Relaxed surfaces of GaBeCuSe3 (Cc)

Miller indices refer to the conventional cell with roughly a = 6.6 Å, b = 11.5 Å, c = 6.6 Å, beta = 109.5°. A slab's termination, or an adsorbate's site, needn't be the most stable one. Unless it was free, the lattice is the bulk crystal's, which may come from another functional.

A (101) slab (12 Be, 12 Cu, 12 Ga and 36 Se atoms), relaxed in r2SCAN+rVV10 with the first 24 atoms held:
72
Lattice="10.9183 0 0 0 11.4675 0 0 0 23.8915" pbc="T T F"
Se 1.368 6.604 10.888
Se 6.828 10.598 10.888
Be 8.161 0.925 11.018
Ga 2.715 1.033 10.96
Se 6.888 2.713 10.995
Se 1.428 3.02 10.995
Ga 8.174 4.7 10.96
Be 2.702 4.809 11.018
Cu 2.745 8.566 10.993
Cu 8.205 8.635 10.993
Se 6.786 6.697 11.094
Se 1.327 10.504 11.094
Se 9.558 0.87 12.797
Se 4.098 4.864 12.797
Cu 0.016 2.833 12.902
Cu 5.476 2.901 12.902
Be 5.432 6.658 12.927
Ga 10.904 6.767 12.869
Se 4.158 8.447 12.904
Se 9.618 8.754 12.904
Ga 5.445 10.434 12.869
Be 10.892 10.543 12.927
Se 4.057 0.964 13.003
Se 9.516 4.77 13.003
Se 1.438 2.639 6.804
Se 6.897 3.095 6.804
Se 6.781 6.596 7.038
Se 1.322 10.605 7.038
Se 1.145 6.617 7.142
Se 6.604 10.584 7.142
Be 2.396 0.899 7.637
Be 7.855 4.835 7.637
Ga 7.671 1.104 7.738
Ga 2.212 4.629 7.738
Cu 2.312 8.561 7.703
Cu 7.772 8.641 7.703
Cu 5.697 2.784 8.894
Cu 0.238 2.95 8.894
Se 4.117 0.898 8.988
Se 9.576 4.836 8.988
Be 0.002 6.693 9.039
Ga 5.474 6.754 9.003
Ga 0.015 10.447 9.003
Be 5.462 10.509 9.039
Se 9.631 8.475 9.076
Se 4.172 8.727 9.076
Se 9.561 1.04 9.226
Se 4.102 4.694 9.226
Se 6.879 6.691 14.666
Se 1.42 10.51 14.666
Ga 8.196 1.069 14.817
Se 1.435 2.694 14.821
Se 6.894 3.04 14.821
Ga 2.737 4.664 14.817
Be 2.738 0.919 14.924
Be 8.197 4.815 14.924
Se 1.343 6.715 14.901
Se 6.802 10.487 14.901
Cu 2.966 8.569 14.999
Cu 8.425 8.632 14.999
Cu 5.03 2.846 16.192
Cu 10.489 2.887 16.192
Be 10.503 6.617 16.239
Ga 5.05 6.851 16.176
Ga 10.509 10.351 16.176
Be 5.044 10.584 16.239
Se 3.941 0.846 16.727
Se 9.4 4.887 16.727
Se 9.442 0.88 16.871
Se 3.982 4.854 16.871
Se 9.628 8.401 17.089
Se 4.169 8.801 17.089

A (010) slab (4 Be, 4 Cu, 4 Ga and 12 Se atoms), relaxed in r2SCAN+rVV10:
24
Lattice="6.6611 0 0 -2.2855 6.2584 0 0 0 23.8678" pbc="T T F"
Se 3.269 2.257 6.863
Se -1.097 5.562 6.871
Be 3.024 0.221 7.616
Ga 5.181 3.379 7.695
Cu 2.29 3.074 8.903
Se 2.163 5.483 8.908
Cu -2.17 6.157 8.946
Se -0.002 2.327 9.214
Se 3.466 2.352 10.935
Ga 1.125 6.153 10.934
Be -1.003 3.063 11.034
Se -1.163 5.342 11.019
Se -0.02 2.213 12.849
Be -2.145 6.192 12.833
Ga 2.268 3.023 12.934
Se 2.324 5.481 12.933
Se -1.145 5.456 14.654
Cu -1.028 3.028 14.922
Se 3.306 2.354 14.96
Cu 1.148 6.203 14.965
Ga 6.324 0.25 16.173
Be 1.881 3.35 16.252
Se 0.046 2.433 16.996
Se 2.126 5.386 17.005

A (13-3) slab (12 Be, 12 Cu, 12 Ga and 36 Se atoms), relaxed in r2SCAN+rVV10 with the first 24 atoms held:
72
Lattice="11.4642 0 0 -3.8486 10.858 0 0 0 23.9572" pbc="T T F"
Se 6.418 7.855 10.91
Cu 4.593 1.121 11.005
Be 9.717 2.899 11.024
Se 7.888 4.258 11.013
Se 1.507 6.057 11.005
Cu 8.435 6.599 11.04
Se 0.003 9.697 11.04
Ga 7.076 10.126 11.021
Se 9.029 0.77 11.127
Se 2.763 2.643 11.065
Be 3.374 4.752 11.055
Ga 2.063 8.426 11.099
Se -0.569 3.312 12.831
Se 5.984 1.514 12.926
Ga 0.09 5.584 12.941
Cu 5.222 7.437 12.925
Be -1.119 9.214 12.945
Se -2.947 10.574 12.934
Be 7.852 0.209 12.976
Cu 1.448 2.056 12.96
Ga 6.541 3.884 13.02
Se 4.481 5.155 12.961
Se -1.807 7.085 13.047
Se 3.392 8.958 12.985
Se 9.084 0.922 6.749
Se 1.383 6.07 6.654
Se 2.698 2.362 7.07
Se 7.817 4.268 7.182
Se 6.262 7.872 7.165
Se -0.041 9.821 7.276
Be 9.408 2.733 7.701
Cu 2.912 4.651 7.664
Ga 1.6 8.125 7.652
Cu 6.593 10.159 7.683
Be 4.253 1.056 7.792
Ga 8.055 6.561 7.859
Cu 0.407 5.746 8.82
Cu 8.154 0.371 8.858
Se 5.929 1.464 9.036
Ga 1.483 2.129 9.1
Ga 6.398 3.78 9.101
Be 5.221 7.463 9.076
Se 3.403 8.859 9.087
Be -1.167 9.315 9.14
Se -3.007 10.609 9.108
Se -0.581 3.438 9.151
Se 4.538 5.314 9.239
Se -1.582 7.14 9.173
Se 0.123 9.61 14.742
Se 9.014 0.701 14.833
Se 6.643 7.838 14.817
Se 2.71 2.506 14.935
Se 7.865 4.416 14.933
Be 3.353 4.636 14.89
Se 1.526 6.027 14.861
Ga 4.66 1.026 14.957
Cu 9.867 3.063 15.018
Be 8.508 6.528 14.954
Cu 2.219 8.401 15.02
Ga 7.183 10.206 14.961
Ga 4.771 7.342 16.208
Be 7.506 0.05 16.265
Be 1.159 1.876 16.296
Cu 6.118 3.676 16.311
Ga -0.298 5.282 16.269
Cu -1.523 9.076 16.293
Se 4.343 5.123 16.799
Se 5.948 1.401 16.92
Se -1.928 6.847 16.886
Se -3.096 10.711 16.942
Se -0.385 3.128 17.116
Se 3.342 8.95 17.091

A (33-1) slab (12 Be, 12 Cu, 12 Ga and 36 Se atoms), relaxed in r2SCAN+rVV10 with the first 24 atoms held:
72
Lattice="6.6309 0 0 -0.0981 18.7761 0 0 0 23.9422" pbc="T T F"
Se 4.163 2.287 10.932
Se 2.001 5.538 10.91
Be 4.178 0.027 11.047
Cu 1.929 3.161 11.002
Ga 6.374 6.246 10.985
Cu 1.82 12.549 11.037
Se 6.143 17.933 11.019
Se 6.349 8.689 11.105
Ga 4.013 9.375 11.063
Se 4.109 11.818 11.113
Se 1.686 14.925 11.064
Be 6.252 15.674 11.078
Se 3.05 18.038 12.83
Se 0.66 11.657 12.938
Se 5.212 14.787 12.852
Cu 2.979 15.661 12.922
Ga 0.793 18.746 12.905
Se 0.866 2.413 13.024
Ga 5.16 3.099 12.983
Se 5.257 5.542 13.032
Cu 2.968 6.273 12.956
Se 2.834 8.649 12.984
Be 0.77 9.398 12.998
Be 5.227 12.527 12.967
Se 6.322 18.014 6.627
Se 6.093 8.755 6.763
Se 1.99 14.784 7.05
Se 4.218 2.542 7.246
Se 2.039 5.703 7.17
Se 4.002 11.732 7.197
Cu 0.002 15.945 7.618
Ga 4.634 0.201 7.691
Cu -0.032 6.712 7.71
Be 4.406 9.572 7.659
Be 2.136 12.734 7.753
Ga 2.107 3.517 7.921
Cu 0.554 9.205 8.817
Cu 0.41 18.611 8.842
Se 2.971 8.595 9.035
Se 0.827 11.653 9.038
Se 5.108 5.467 9.114
Be 3.007 6.339 9.073
Ga 5.263 12.533 9.057
Ga 2.845 15.607 9.097
Se 0.597 2.278 9.173
Be 5.228 3.232 9.163
Se 5.208 14.969 9.222
Se 2.895 18.091 9.187
Se 6.288 8.507 14.748
Se 1.777 5.321 14.816
Se 4.171 11.734 14.767
Se 4.001 2.355 14.912
Be 6.375 6.218 14.918
Ga 1.915 12.498 14.853
Se 1.913 14.922 14.923
Ga 6.211 15.633 14.919
Se 6.262 18.071 14.925
Be 1.892 3.002 15.02
Cu 3.937 9.334 15.011
Cu 3.876 18.718 15.011
Ga 3.349 6.396 16.173
Ga 1.156 9.544 16.249
Be 1.27 0.167 16.302
Cu 5.663 3.304 16.272
Cu 5.506 12.838 16.327
Be 3.233 15.97 16.336
Se 1.025 2.231 16.833
Se 5.434 5.592 16.803
Se 5.116 15.064 16.941
Se 0.898 11.779 16.952
Se 2.874 17.917 17.031
Se 3.076 8.549 17.149
